Tetragonal Cd3H2I4 from first principles

Cd3H2I4 was modelled from Mg3H2I4 (I4/mmm; itself a randomly generated crystal) by replacing Mg by Cd.

Structure relaxed by r2SCAN in the program VASP. Also run on that structure: LAK (VASP). Relaxed separately: PBEsol (VASP) and the machine-learned potential PET-OMAD-S.

Computing times, on virtual CPUs of a shared server
Method | k-points | One run
r2SCAN (VASP) | 6×6×6 | not given
r2SCAN (GPAW) | 6×6×6 | 2.3 min on 8 CPUs
PBEsol (VASP) | 6×6×6 | not given
LAK (VASP) | 6×6×6 | not given
PET-OMAD-S | n/a | under 1 s on 1 CPU
One run is the wall time to compute the 9-atom cell from scratch, at fixed geometry with those k-points, plus any analysis of its bands, orbitals and charges, which differs between methods.

A machine-learned potential finds that this structure, once disturbed, distorts and gains at least 52 meV per atom. The density of states is a broadened average over interpolated bands, and can be 20% or more from the value at the Fermi level itself. Spin-orbit coupling is left out of the properties listed below, though the crystal holds I. The formation energy's elemental references include the I2 molecule.

Property | Method and value
Band gap (eV) | r2SCAN gives 0.14, PBEsol gives 0.00, LAK gives 0.43
Formation energy (eV/atom) | r2SCAN gives −0.383, PBEsol gives −0.310, PET-OMAD-S gives −0.281
Volume per atom (Å³) | r2SCAN gives 32.93, PBEsol gives 31.70, PET-OMAD-S gives 31.47
Bulk modulus (GPa) | PET-OMAD-S gives 22
Density of states at E_F (states/eV per atom) | PBEsol gives 0.07

At 0 K, PBEsol finds it unstable, with imaginary vibration at the zone centre (down to 49i cm⁻¹).

The crystal is tetragonal (I4/mmm). Its primitive cell in fractional coordinates:
a, b, c = 7.301, 7.301, 7.301 Å; α, β, γ = 106.2°, 106.2°, 116.24°
H 0.75 0.25 0.5
H 0.25 0.75 0.5
Cd 0.5 0.5 0
Cd 0.5 0 0.5
Cd 0 0.5 0.5
I 0.2686 0.7314 0
I 0.7314 0.2686 0
I 0.7314 0.7314 0.4628
I 0.2686 0.2686 0.5372